Relaxed point defects in Na4SiO4 (P-1)

Each is one defect in a periodic cell, named by the atoms that it adds and removes. Nearby atoms may have rearranged, and its site needn't be the most stable one. Unless it was free, the lattice is the bulk crystal's, which may come from another functional.

N in place of one O atom (NNa32O31Si8, charge +1, atomic moments summing to 1.4 μB), loosely relaxed in r2SCAN:
72
Lattice="-8.9771 5.1456 -0.0101 6.3552 2.8517 -7.9539 -6.8829 -2.2774 -7.9654" pbc="T T T"
O -7.034 4.247 -14.763
Si -6.541 2.909 -13.925
O -2.356 2.037 -13.503
Na -4.375 0.826 -13.278
Na -7.823 5.926 -13.347
O -5.582 3.294 -12.656
Na -1.805 0.285 -12.105
Na -5.228 5.453 -12.097
Na -9 3.149 -11.809
Na -3.455 3.121 -11.793
O -8.626 5.293 -11.276
O -3.075 5.291 -11.273
O -5.214 0.104 -11.24
Na -6.393 2.65 -10.593
Na -0.914 2.575 -10.589
O -8.446 1.396 -10.39
O -2.927 1.356 -10.414
O -6.346 6.524 -10.383
Si -4.274 0.518 -9.966
Si -7.701 5.666 -9.976
Si -2.144 5.661 -9.979
O -1.658 4.316 -9.15
O -3.788 -0.809 -9.105
O -7.205 4.324 -9.148
O -10.729 1.517 -8.976
O -5.154 1.514 -8.977
O 0.391 1.494 -8.962
O -3.022 6.643 -8.975
Na -7.072 0.265 -8.836
Na -1.609 0.284 -8.825
Na -5.02 5.409 -8.833
Na 0.473 5.407 -8.798
Na -14.414 2.81 -8.465
Na -3.304 2.807 -8.495
Na 2.249 2.761 -8.403
Na -8.836 2.872 -8.415
Na -6.195 2.913 -7.497
Na -0.643 2.906 -7.492
Na -11.777 2.955 -7.459
Na 4.926 2.876 -7.44
Na -4.48 0.319 -7.098
Na -2.335 5.445 -7.115
Na -7.898 5.462 -7.095
O -6.472 -0.925 -6.973
Na -10.073 0.325 -6.998
O -9.9 4.237 -6.954
O -4.344 4.208 -6.98
O 1.211 4.202 -6.971
O -7.869 1.385 -6.816
O -2.308 1.402 -6.804
O -5.684 6.537 -6.749
Si -7.37 0.045 -5.976
Si -1.817 0.072 -5.952
Si -5.219 5.168 -5.954
O -6.588 4.334 -5.557
O -3.163 -0.792 -5.533
Na -3 3.144 -5.485
O -1.01 4.343 -5.524
Na -8.641 3.113 -5.375
O -6.448 0.436 -4.681
O -0.911 0.487 -4.652
O -4.272 5.476 -4.641
Na -6.175 2.584 -4.212
Na -0.408 2.62 -4.146
Na -4.376 0.118 -3.881
Na -7.743 5.389 -3.862
N -3.874 2.433 -3.271
Na -1.688 -0.305 -2.638
Na -5.204 4.979 -2.611
O -7.134 3.653 -2.446
Si -2.846 2.856 -1.881
O -2.469 1.448 -1.177
